Relaxed structures from a DFT study of interstitial H in amorphous InGaZnO4

They can include metastable forms and reference structures, such as a clean host or a free molecule. Learned potentials proposed many of the starting structures, and made any amorphous part.

A periodic cell (Ga24HIn24O96Zn24, charge +1), relaxed in r2SCAN:
169
Lattice="12.9342 0 0 0 12.9342 0 0 0 12.9342" pbc="T T T"
O 1.26 1.374 0.028
O 0.45 11.279 0.104
O 12.097 3.23 0.211
O 11.582 8.602 0.246
In 7.747 8.662 0.204
In 10.224 11.806 0.239
O 2.032 4.356 0.309
O 5.281 11.472 0.484
In 10.2 4.091 0.564
Zn 4.564 0.304 0.846
O 8.823 2.495 0.885
Zn 3.863 3.728 0.914
O 8.311 5.161 0.931
O 10.913 6.064 0.939
O 1.008 6.943 0.912
Zn 7.143 3.637 1.145
O 2.713 9.582 1.105
Zn 7.174 11.395 1.25
O 10.966 0.349 1.452
Ga 1.581 10.983 1.545
O 4.653 7.527 1.575
Zn 12.063 1.971 1.658
Zn 1.991 1.358 1.784
In 4.657 9.842 1.77
O 2.79 12.447 1.819
O 9.048 8.11 1.854
Ga 10.752 8.891 1.858
O 6.69 9.546 1.9
Zn 12.484 6.341 2.032
In 2.545 7.628 2.005
O 7.809 12.869 2.135
Ga 8.869 6.292 2.213
O 10.435 10.666 2.231
O 5.613 3.947 2.331
O 3.04 2.795 2.585
In 9.336 1.34 2.658
O 10.688 3.029 2.704
O 0.363 1.003 2.848
O 5.113 0.536 2.865
Zn 11.922 12.241 2.879
In 5.27 5.932 2.976
O 0.467 10.938 2.998
O 11.817 7.993 3.091
O 3.108 5.929 3.235
O 0.024 4.972 3.286
O 7.239 6.58 3.264
Zn 4.896 2.473 3.359
Zn 7.417 8.615 3.471
Ga 3.661 12.434 3.488
In 1.895 4.207 3.62
O 4.168 10.686 3.699
Ga 6.827 0.009 3.755
O 9.741 5.809 3.775
O 2.288 8.69 3.754
O 7.696 1.596 4.148
O 10.368 12.923 4.104
In 11.289 4.229 4.303
In 0.333 9.247 4.291
In 9.628 10.92 4.355
O 7.455 11.254 4.376
Ga 0.894 1.099 4.59
O 2.707 0.447 4.734
O 9.012 8.851 4.659
Zn 7.926 5.614 4.917
In 10.685 7.508 4.874
O 0.967 2.867 4.994
Zn 2.325 6.752 5.058
O 6.177 8.845 5.08
Ga 3.278 9.613 5.117
O 5.443 5.943 5.183
O 11.487 9.824 5.165
O 5.055 2.781 5.304
O 0.497 7.332 5.321
O 5.778 12.81 5.512
O 12.78 0.093 5.678
O 2.756 4.792 5.694
Ga 6.17 10.802 5.702
O 10.993 2.786 5.832
Ga 4.57 4.501 5.949
O 8.049 4.006 5.976
O 11.081 5.638 5.967
O 3.502 7.957 5.983
O 1.635 10.111 6.035
In 10.74 0.636 6.146
In 7.1 2.111 6.06
Ga 5.261 7.606 6.126
In 4.128 0.935 6.3
Zn 7.927 8.587 6.288
O 4.412 10.52 6.338
O 9.975 11.505 6.454
O 8.046 6.695 6.553
Zn 0.991 11.923 6.655
Ga 9.624 3.503 6.839
In 1.47 3.45 6.913
In 12.665 6.511 7.04
Ga 11.132 9.963 7.008
O 8.934 1.702 7.098
O 10.863 8.036 7.052
O 7.227 10.156 7.197
O 2.74 12.569 7.455
O 3.275 2.466 7.584
O 5.353 4.575 7.63
Zn 9.736 6.493 7.714
O 5.807 1.579 7.828
Ga 1.255 9.398 7.781
O 5.711 7.696 7.941
O 12.747 10.69 7.879
Zn 8.655 11.289 7.86
O 0.671 1.83 8.001
O 0.606 4.914 8.004
Ga 3.706 11.07 7.962
O 9.827 4.588 8.319
In 6.929 5.983 8.297
O 0.709 7.793 8.317
O 10.988 0.501 8.482
Ga 4.828 3.044 8.489
O 10.227 10.243 8.723
Zn 2.208 1.037 8.773
O 2.672 9.85 8.855
O 5.207 11.364 8.902
Zn 9.146 1.219 9.01
Zn 6.096 0.149 9.123
In 6.119 9.424 9.088
O 8.011 12.602 9.064
O 8.56 7.135 9.178
Ga 12.31 1.595 9.257
In 11.597 11.627 9.552
Zn 0.525 4.383 9.838
O 11.855 3.197 9.985
Ga 10.141 3.961 10.058
O 6.981 5.088 10.126
Zn 0.225 7.503 10.142
In 9.61 8.711 10.055
O 0.05 0.099 10.225
O 7.813 9.822 10.182
O 9.005 2.561 10.317
O 4.59 3.146 10.253
O 3.011 0.624 10.411
O 11.307 7.575 10.533
O 1.673 3.067 10.811
O 4.955 9.562 10.937
O 0.819 9.152 11.024
In 7.926 11.709 11.015
O 0.639 5.863 11.057
In 2.869 9.226 11.052
O 6.042 12.676 11.098
Ga 3.322 2.232 11.214
Zn 8.092 6.241 11.154
Zn 5.843 4.215 11.312
O 11.128 10.785 11.441
O 9.999 5.105 11.497
Ga 4.817 11.373 11.477
O 3.002 11.237 11.72
In 1.487 12.665 11.686
O 9.293 0.101 11.758
O 9.142 7.725 11.931
Zn 8.469 1.818 12.027
O 3.187 7.256 11.98
Ga 10.808 6.899 12.196
O 6.512 7.352 12.16
Ga 12.539 9.81 12.2
O 6.659 2.703 12.344
H 5.854 2.155 12.44
Ga 1.791 6.022 12.438
Ga 0.832 3.127 12.464
Ga 4.876 6.842 12.688
O 4.861 5.023 12.781
O 4.111 1.936 12.893
O 8.389 10.656 12.856

A periodic cell (Ga24HIn24O96Zn24, charge +1), relaxed in HSE06:
169
Lattice="12.9342 0 0 0 12.9342 0 0 0 12.9342" pbc="T T T"
O 1.275 1.377 0.02
O 0.483 11.277 0.11
O 12.092 3.218 0.214
In 7.758 8.656 0.217
In 10.209 11.806 0.236
O 2.017 4.367 0.298
O 11.58 8.626 0.252
O 5.275 11.472 0.489
In 10.204 4.101 0.554
Zn 4.559 0.311 0.864
O 8.833 2.507 0.884
Zn 3.843 3.737 0.905
O 10.948 6.054 0.909
O 1.032 6.94 0.926
O 8.333 5.165 0.95
Zn 7.148 3.654 1.143
O 2.731 9.589 1.136
Zn 7.178 11.396 1.241
O 10.946 0.335 1.457
O 4.647 7.52 1.594
Ga 1.593 10.985 1.56
Zn 12.036 1.965 1.667
Zn 1.98 1.357 1.787
O 9.055 8.095 1.848
In 4.665 9.847 1.779
O 2.792 12.454 1.836
Ga 10.751 8.892 1.866
O 6.688 9.545 1.9
Zn 12.496 6.333 2.032
In 2.553 7.635 2.015
O 7.798 12.868 2.146
Ga 8.845 6.293 2.241
O 10.418 10.66 2.236
O 5.611 3.965 2.335
O 3.025 2.811 2.586
In 9.325 1.335 2.654
O 10.671 3.018 2.721
O 5.114 0.544 2.871
O 0.357 1.01 2.854
Zn 11.912 12.234 2.878
In 5.257 5.932 2.988
O 0.459 10.925 2.993
O 11.81 7.989 3.098
O 3.099 5.928 3.242
O 0.017 4.956 3.298
O 7.223 6.579 3.274
Zn 4.883 2.487 3.355
Zn 7.411 8.617 3.476
Ga 3.674 12.437 3.498
In 1.89 4.21 3.634
O 4.157 10.683 3.69
Ga 6.826 0.005 3.767
O 9.735 5.815 3.786
O 2.273 8.69 3.755
O 10.359 12.913 4.111
O 7.7 1.581 4.165
In 11.272 4.231 4.3
In 0.326 9.241 4.289
In 9.627 10.918 4.368
O 7.46 11.257 4.391
Ga 0.9 1.105 4.589
O 2.713 0.452 4.732
O 9.019 8.851 4.652
Zn 7.924 5.614 4.933
In 10.687 7.513 4.875
O 0.998 2.862 5.008
Zn 2.331 6.75 5.062
O 6.183 8.841 5.087
Ga 3.269 9.608 5.109
O 5.429 5.946 5.185
O 11.493 9.823 5.166
O 5.066 2.787 5.304
O 0.502 7.335 5.324
O 5.748 12.789 5.494
O 12.785 0.113 5.685
O 2.762 4.786 5.698
Ga 6.17 10.796 5.706
O 10.993 2.784 5.819
O 8.071 3.991 5.967
Ga 4.572 4.5 5.954
O 11.09 5.65 5.957
O 3.508 7.958 5.971
O 1.632 10.106 6.033
In 10.744 0.633 6.136
In 7.113 2.124 6.058
Ga 5.261 7.609 6.127
In 4.135 0.939 6.287
Zn 7.933 8.582 6.278
O 4.409 10.504 6.321
O 9.988 11.498 6.461
O 8.015 6.687 6.571
Zn 0.986 11.916 6.644
Ga 9.635 3.486 6.841
In 1.485 3.444 6.919
In 12.673 6.503 7.025
O 10.839 8.037 7.035
Ga 11.135 9.956 7.008
O 8.947 1.692 7.088
O 7.235 10.154 7.189
O 2.747 12.566 7.438
O 3.292 2.457 7.569
O 5.357 4.574 7.631
Zn 9.725 6.467 7.694
O 5.823 1.58 7.809
Ga 1.248 9.394 7.772
O 5.704 7.716 7.944
O 12.747 10.688 7.875
Ga 3.698 11.06 7.935
Zn 8.668 11.27 7.872
O 0.689 1.849 8.024
O 0.622 4.916 7.984
O 9.853 4.566 8.313
In 6.901 6.013 8.32
O 0.667 7.804 8.305
O 11.005 0.5 8.491
Ga 4.839 3.036 8.476
O 10.25 10.234 8.739
Zn 2.224 1.021 8.764
O 2.666 9.846 8.836
O 5.211 11.359 8.842
Zn 9.159 1.21 9.004
Zn 6.109 0.127 9.101
In 6.115 9.446 9.075
O 8.025 12.595 9.067
O 8.57 7.113 9.173
Ga 12.326 1.593 9.266
In 11.611 11.626 9.549
Zn 0.543 4.387 9.828
O 11.866 3.196 9.987
In 9.598 8.69 10.034
Ga 10.153 3.951 10.058
O 6.942 5.123 10.134
Zn 0.215 7.518 10.143
O 7.823 9.828 10.14
O 0.063 0.088 10.221
O 4.583 3.126 10.236
O 9.02 2.551 10.314
O 2.996 0.625 10.421
O 11.3 7.593 10.549
O 1.675 3.074 10.821
O 4.944 9.572 10.903
O 0.675 5.879 11.033
O 0.825 9.157 11.035
In 2.868 9.23 11.028
In 7.922 11.695 11.007
O 6.04 12.633 11.076
Ga 3.316 2.229 11.213
Zn 8.105 6.227 11.159
Zn 5.808 4.217 11.303
O 9.983 5.1 11.489
O 11.161 10.835 11.459
Ga 4.812 11.358 11.496
O 2.999 11.23 11.708
In 1.488 12.664 11.689
O 9.246 0.088 11.789
O 9.136 7.736 11.924
Zn 8.458 1.828 12.027
O 3.191 7.279 11.982
Ga 10.802 6.923 12.204
O 6.508 7.368 12.196
Ga 12.548 9.827 12.208
O 6.647 2.723 12.353
Ga 1.796 6.036 12.432
H 5.838 2.189 12.464
Ga 0.828 3.127 12.467
Ga 4.871 6.852 12.7
O 4.837 5.037 12.774
O 8.383 10.643 12.847
O 4.118 1.941 12.887

A periodic cell (Ga24HIn24O96Zn24, charge -1), relaxed in r2SCAN:
169
Lattice="12.9342 0 0 0 12.9342 0 0 0 12.9342" pbc="T T T"
O 1.12 1.362 0.02
O 0.468 11.278 0.098
O 12.059 3.243 0.215
O 1.983 4.368 0.247
O 11.56 8.583 0.208
O 5.419 10.952 0.217
In 7.669 8.864 0.293
In 10.158 11.856 0.289
In 10.184 4.066 0.603
H 6.428 0.494 0.833
O 8.217 5.245 0.778
O 8.78 2.515 0.942
Zn 3.842 3.749 0.859
O 0.94 6.924 0.898
Zn 7.072 3.635 1.034
O 10.835 6.063 0.957
O 2.683 9.541 1.093
Zn 6.953 11.787 1.098
O 10.989 0.364 1.465
Ga 1.593 10.965 1.549
Zn 2.21 1.294 1.598
Zn 12.148 1.937 1.638
O 4.584 7.501 1.591
In 4.671 9.777 1.746
O 9.047 8.138 1.85
Ga 10.753 8.88 1.836
O 2.802 12.372 1.778
Zn 12.44 6.301 2.032
In 2.483 7.613 1.99
Ga 8.822 6.323 2.144
O 6.696 9.571 2.063
O 10.503 10.652 2.228
O 5.641 3.923 2.328
O 8.128 12.519 2.401
O 3.095 2.776 2.535
In 9.363 1.313 2.691
O 10.722 2.998 2.691
O 0.475 0.976 2.769
In 5.239 5.903 2.933
Zn 11.964 12.237 2.875
O 0.463 10.902 2.994
O 11.802 7.963 3.076
O 5.24 0.454 3.181
O 3.065 5.889 3.198
O 7.214 6.557 3.223
Zn 4.97 2.39 3.302
O 0.024 4.936 3.273
Ga 3.71 12.392 3.374
In 1.905 4.146 3.578
Zn 7.369 8.61 3.561
O 9.704 5.77 3.689
O 4.141 10.624 3.676
O 2.25 8.638 3.752
Ga 6.927 12.842 3.855
O 10.455 12.919 4.132
O 7.755 1.531 4.178
In 11.269 4.214 4.285
In 0.306 9.225 4.283
In 9.604 10.938 4.301
Ga 0.964 1.048 4.512
O 7.464 11.207 4.584
O 2.743 0.365 4.692
O 8.989 8.839 4.707
In 10.624 7.49 4.823
Zn 7.878 5.553 4.861
O 1.003 2.816 4.957
Zn 2.317 6.724 5.026
O 5.408 5.918 5.126
Ga 3.281 9.594 5.082
O 11.464 9.836 5.142
O 6.188 8.815 5.19
O 5.069 2.749 5.29
O 0.488 7.306 5.307
O 12.828 0.117 5.664
O 2.762 4.766 5.678
O 5.934 12.832 5.835
O 11.011 2.813 5.863
O 8.05 3.928 5.884
Ga 4.585 4.465 5.916
O 11.029 5.636 5.912
O 3.493 7.938 5.949
Ga 6.183 10.781 5.863
O 1.617 10.083 5.998
In 7.098 2.025 6.088
Ga 5.244 7.543 6.139
In 10.781 0.641 6.157
In 4.135 0.894 6.237
O 4.387 10.525 6.335
Zn 7.935 8.524 6.38
O 7.964 6.6 6.499
O 9.962 11.507 6.46
Zn 1.002 11.893 6.607
Ga 9.597 3.529 6.823
In 1.461 3.43 6.875
In 12.614 6.502 7
O 10.86 8.032 7.003
Ga 11.089 9.966 6.987
O 8.965 1.71 7.11
O 7.243 10.103 7.312
O 2.735 12.536 7.436
O 3.272 2.429 7.524
O 5.367 4.6 7.605
Zn 9.662 6.572 7.669
Ga 1.202 9.372 7.725
O 12.716 10.681 7.846
O 5.854 1.666 7.922
O 0.563 4.9 7.942
Zn 8.663 11.3 7.885
O 0.642 1.845 7.996
O 5.611 7.631 7.962
Ga 3.696 11.039 7.976
O 9.71 4.678 8.301
O 0.644 7.78 8.302
Ga 4.793 3.078 8.447
In 6.926 6.019 8.384
O 10.984 0.486 8.492
Zn 2.18 1.002 8.707
O 2.607 9.823 8.798
O 10.207 10.231 8.751
O 8.398 7.524 8.863
O 5.2 11.327 8.916
Zn 6.048 0.122 9.049
Zn 9.144 1.217 9.008
In 6.158 9.333 9.101
O 7.98 12.612 9.082
Ga 12.296 1.603 9.267
In 11.595 11.607 9.56
Zn 0.41 4.432 9.787
O 11.758 3.227 9.899
Ga 10.059 4.022 10.035
Zn 0.073 7.54 10.112
In 9.478 8.734 10.123
O 0.043 0.098 10.221
O 4.421 3.366 10.169
O 8.952 2.604 10.256
O 7.003 5.272 10.278
O 7.721 9.888 10.34
O 2.975 0.71 10.367
O 11.155 7.526 10.49
O 1.497 3.088 10.748
O 4.837 9.43 10.771
O 0.55 5.902 11.016
O 0.712 9.17 10.976
In 2.771 9.179 10.952
Ga 3.189 2.374 11.095
In 7.869 11.806 11.059
O 5.897 12.717 11.077
Zn 5.812 4.179 11.273
Ga 4.781 11.228 11.432
O 9.984 5.086 11.538
O 11.085 10.832 11.475
O 2.949 11.197 11.554
In 1.518 12.686 11.68
O 9.259 0.192 11.78
Zn 7.908 6.106 11.768
Zn 8.448 1.929 12.003
O 3.112 7.243 11.955
O 9.038 7.75 12.001
O 6.671 2.755 12.241
Ga 10.714 6.903 12.194
Ga 12.502 9.855 12.217
O 6.452 7.458 12.33
Ga 0.777 3.126 12.45
Ga 1.705 6.032 12.4
Zn 5.586 1.165 12.604
Ga 4.8 6.876 12.694
O 3.867 2.046 12.77
O 4.868 5.061 12.786
O 8.338 10.815 12.919

A periodic cell (Ga24HIn24O96Zn24, charge -1), relaxed in HSE06:
169
Lattice="12.9342 0 0 0 12.9342 0 0 0 12.9342" pbc="T T T"
O 1.128 1.371 0.016
O 0.489 11.272 0.102
O 12.055 3.238 0.221
O 1.971 4.384 0.234
O 11.559 8.601 0.221
In 7.682 8.847 0.325
O 5.373 11.001 0.286
In 10.123 11.845 0.298
In 10.187 4.076 0.578
H 6.446 0.563 0.817
Zn 3.82 3.755 0.845
O 8.227 5.254 0.779
O 8.796 2.534 0.935
O 10.854 6.053 0.941
O 0.963 6.918 0.911
Zn 7.075 3.645 1.021
O 2.699 9.538 1.126
Zn 6.942 11.851 1.056
O 10.966 0.344 1.466
Zn 2.172 1.292 1.623
Zn 12.113 1.93 1.644
O 4.572 7.478 1.604
Ga 1.598 10.957 1.558
Ga 10.756 8.877 1.849
In 4.678 9.763 1.772
O 2.778 12.379 1.802
O 9.06 8.113 1.851
Zn 12.45 6.29 2.032
In 2.487 7.613 2.006
O 6.681 9.508 2.066
Ga 8.81 6.309 2.161
O 10.471 10.641 2.238
O 5.633 3.931 2.319
O 8.11 12.544 2.382
O 3.072 2.789 2.536
In 9.356 1.313 2.688
O 10.706 2.986 2.708
O 0.45 0.981 2.784
In 5.23 5.894 2.942
Zn 11.949 12.223 2.872
O 0.445 10.876 2.983
O 11.798 7.955 3.087
O 5.241 0.456 3.183
O 3.059 5.885 3.211
O 7.207 6.53 3.233
Zn 4.951 2.399 3.297
O 0.016 4.917 3.283
Ga 3.716 12.392 3.371
In 1.9 4.151 3.595
Zn 7.367 8.583 3.574
O 9.702 5.766 3.698
O 4.132 10.624 3.671
O 2.246 8.639 3.758
Ga 6.931 12.848 3.845
O 10.437 12.899 4.139
O 7.762 1.525 4.183
In 11.255 4.211 4.282
In 0.306 9.216 4.286
In 9.608 10.925 4.326
Ga 0.965 1.054 4.516
O 7.47 11.222 4.586
O 2.747 0.372 4.682
O 8.998 8.832 4.707
In 10.628 7.491 4.824
Zn 7.882 5.534 4.875
O 1.034 2.812 4.973
Zn 2.335 6.723 5.038
O 5.39 5.926 5.128
Ga 3.278 9.594 5.078
O 11.476 9.834 5.147
O 6.198 8.814 5.199
O 5.073 2.756 5.289
O 0.505 7.307 5.309
O 12.827 0.131 5.669
O 2.768 4.762 5.687
O 11 2.803 5.844
O 5.924 12.843 5.837
O 8.052 3.903 5.892
Ga 4.588 4.468 5.921
O 11.043 5.649 5.902
O 3.505 7.946 5.95
Ga 6.192 10.785 5.863
O 1.619 10.079 6.002
In 10.78 0.63 6.145
In 7.1 2.011 6.084
Ga 5.249 7.55 6.144
In 4.133 0.901 6.213
O 4.391 10.526 6.311
Zn 7.939 8.515 6.381
O 7.939 6.588 6.508
O 9.977 11.492 6.473
Zn 0.987 11.885 6.602
Ga 9.595 3.492 6.824
In 1.48 3.427 6.882
In 12.629 6.502 6.985
O 10.856 8.026 6.988
Ga 11.101 9.954 6.993
O 8.973 1.679 7.094
O 7.253 10.102 7.302
O 2.733 12.537 7.413
O 3.293 2.418 7.509
O 5.362 4.614 7.608
Zn 9.668 6.523 7.634
Ga 1.205 9.372 7.727
O 5.888 1.682 7.924
O 0.577 4.905 7.921
O 12.721 10.678 7.851
Ga 3.688 11.041 7.942
Zn 8.679 11.274 7.904
O 0.662 1.862 8.013
O 5.625 7.664 7.968
O 9.743 4.636 8.289
O 0.619 7.791 8.293
Ga 4.809 3.076 8.433
In 6.911 6.047 8.401
O 11.001 0.483 8.496
Zn 2.198 0.99 8.696
O 2.617 9.824 8.787
O 10.233 10.218 8.767
O 5.208 11.337 8.841
O 8.446 7.463 8.86
Zn 6.066 0.113 9.03
Zn 9.155 1.206 9
In 6.13 9.383 9.091
O 7.993 12.603 9.088
Ga 12.311 1.601 9.269
In 11.599 11.608 9.564
Zn 0.429 4.438 9.774
O 11.778 3.225 9.9
Ga 10.081 4.01 10.033
O 4.412 3.349 10.148
Zn 0.073 7.556 10.117
In 9.472 8.705 10.102
O 0.045 0.09 10.22
O 8.989 2.586 10.258
O 6.972 5.295 10.28
O 7.739 9.889 10.274
O 2.952 0.712 10.376
O 11.161 7.554 10.523
O 1.493 3.097 10.757
O 4.835 9.483 10.772
In 2.774 9.201 10.945
O 0.588 5.918 10.992
O 0.722 9.179 10.989
In 7.863 11.781 11.044
Ga 3.176 2.378 11.085
O 5.895 12.683 11.072
Zn 5.781 4.185 11.262
O 9.988 5.085 11.526
O 11.104 10.872 11.495
Ga 4.761 11.241 11.499
O 2.934 11.207 11.565
In 1.504 12.693 11.687
O 9.207 0.168 11.811
Zn 7.893 6.122 11.764
Zn 8.448 1.931 12.003
O 3.119 7.271 11.95
O 9.029 7.759 11.996
O 6.678 2.777 12.225
Ga 10.702 6.917 12.205
Ga 12.502 9.867 12.222
O 6.441 7.481 12.348
Ga 1.715 6.052 12.392
Ga 0.772 3.132 12.455
Zn 5.585 1.189 12.562
O 3.871 2.067 12.747
Ga 4.796 6.884 12.702
O 4.849 5.074 12.774
O 8.304 10.797 12.909

A periodic cell (Ga24HIn24O96Zn24, charge +1), relaxed in r2SCAN:
169
Lattice="12.9342 0 0 0 12.9342 0 0 0 12.9342" pbc="T T T"
O 1.255 1.437 0.022
In 10.388 11.946 0.036
In 7.75 8.782 0.09
O 0.446 11.297 0.091
O 12.102 3.205 0.201
O 1.98 4.467 0.328
O 11.528 8.664 0.258
In 10.233 4.054 0.542
O 5.387 11.539 0.464
O 8.209 5.162 0.77
Zn 6.156 0.351 0.866
O 8.863 2.514 0.881
Zn 3.8 3.861 0.95
O 10.888 6.047 0.933
O 0.977 7.054 0.945
Zn 7.075 3.543 1.12
O 2.797 9.648 1.087
O 10.996 0.302 1.47
Ga 1.57 10.978 1.549
O 4.676 7.582 1.609
Zn 2.116 1.334 1.716
Zn 12.132 1.951 1.654
In 4.785 9.993 1.724
O 9.019 8.058 1.789
O 2.704 12.42 1.84
Ga 10.676 8.904 1.869
O 6.804 9.516 1.943
Zn 8.117 10.992 1.923
Zn 12.467 6.369 2.044
In 2.573 7.726 1.99
Ga 8.842 6.25 2.119
O 7.742 12.853 2.052
O 5.579 3.994 2.337
O 10.106 10.603 2.361
O 3.026 2.837 2.575
In 9.363 1.324 2.654
O 10.735 2.972 2.701
O 0.42 1.001 2.836
O 5.218 0.58 2.901
O 0.327 10.847 2.911
In 5.242 5.965 2.985
Zn 11.976 12.31 2.97
O 11.766 8.011 3.094
O 3.074 5.976 3.216
O 7.249 6.507 3.222
Zn 4.873 2.494 3.338
O 12.929 4.968 3.268
Ga 3.726 12.473 3.351
Zn 7.437 8.501 3.518
In 1.88 4.24 3.622
O 9.734 5.74 3.679
O 2.299 8.787 3.727
O 4.272 10.739 3.671
Ga 6.842 0.004 3.801
O 7.793 1.544 4.137
O 10.404 12.914 4.126
In 11.279 4.192 4.296
In 0.333 9.224 4.289
O 7.521 11.236 4.33
In 9.714 10.88 4.506
Ga 0.987 1.12 4.565
O 2.794 0.46 4.68
O 9.019 8.801 4.732
In 10.644 7.445 4.829
Zn 7.912 5.52 4.851
O 0.989 2.885 5.001
Zn 2.392 6.757 5.057
O 6.224 8.827 5.107
Ga 3.332 9.657 5.065
O 5.428 5.957 5.168
O 11.539 9.855 5.212
O 5.097 2.769 5.299
O 0.548 7.297 5.265
O 12.842 0.115 5.644
O 5.931 12.835 5.585
O 2.799 4.799 5.707
Ga 6.248 10.752 5.709
O 11.008 2.793 5.873
O 8.077 3.904 5.868
Ga 4.622 4.491 5.948
O 11.058 5.626 5.943
O 3.544 7.999 5.946
O 1.671 10.111 6.018
In 7.131 2.023 6.054
In 10.794 0.655 6.173
Ga 5.292 7.601 6.154
In 4.175 0.904 6.264
O 4.456 10.567 6.282
Zn 7.974 8.491 6.421
O 7.997 6.575 6.477
O 10.044 11.529 6.524
Zn 1.021 11.903 6.604
Ga 9.592 3.475 6.846
In 1.498 3.471 6.924
In 12.685 6.527 6.988
O 10.945 8.001 7.014
O 8.946 1.677 7.148
Ga 11.184 9.916 7.054
O 7.297 10.131 7.211
O 2.777 12.551 7.421
O 3.303 2.455 7.55
O 5.436 4.577 7.628
Zn 9.743 6.472 7.598
O 5.83 1.55 7.833
Ga 1.316 9.394 7.757
O 12.796 10.684 7.883
Ga 3.761 11.055 7.932
Zn 8.7 11.279 7.894
O 0.67 1.86 8.005
O 0.563 4.923 7.987
O 5.711 7.69 7.979
O 9.663 4.602 8.32
O 0.741 7.796 8.287
Ga 4.87 3.028 8.426
In 6.999 6.014 8.376
O 11 0.519 8.495
Zn 2.206 1.004 8.707
O 10.258 10.205 8.744
O 8.53 7.429 8.825
O 2.723 9.843 8.834
O 5.286 11.325 8.82
Zn 6.127 0.11 9.112
Zn 9.145 1.19 9.083
O 8.043 12.546 9.119
In 6.162 9.412 9.155
Ga 12.315 1.628 9.269
In 11.646 11.639 9.504
Zn 0.379 4.455 9.835
O 11.737 3.224 9.926
Ga 10.005 3.951 10.055
Zn 0.203 7.538 10.096
In 9.571 8.669 10.066
O 4.582 3.24 10.179
O 0.044 0.142 10.251
O 8.824 2.583 10.339
O 7.058 5.181 10.264
O 2.987 0.719 10.377
O 7.785 9.778 10.393
O 11.296 7.592 10.544
O 1.578 3.177 10.778
O 0.841 9.127 11.042
In 2.888 9.271 11.041
O 4.96 9.614 10.989
Ga 3.23 2.373 11.078
O 0.554 5.915 11.084
In 7.897 11.718 11.112
O 6.032 12.681 11.064
Zn 5.641 4.435 11.198
O 11.204 10.807 11.383
O 10 5.069 11.517
Ga 4.801 11.435 11.614
O 9.292 0.19 11.678
Zn 8.011 5.995 11.749
O 2.977 11.282 11.652
In 1.514 12.726 11.701
O 9.108 7.65 11.921
O 3.166 7.291 12.004
Zn 8.27 1.82 12.055
Ga 10.806 6.903 12.193
O 6.493 7.384 12.226
Ga 12.567 9.808 12.207
Ga 0.843 3.195 12.48
Ga 1.715 6.123 12.453
H 4.992 2.126 12.678
Ga 4.847 6.924 12.744
O 3.964 2.226 12.762
O 4.889 5.085 12.792
O 6.449 2.044 12.905
O 8.582 10.718 12.921
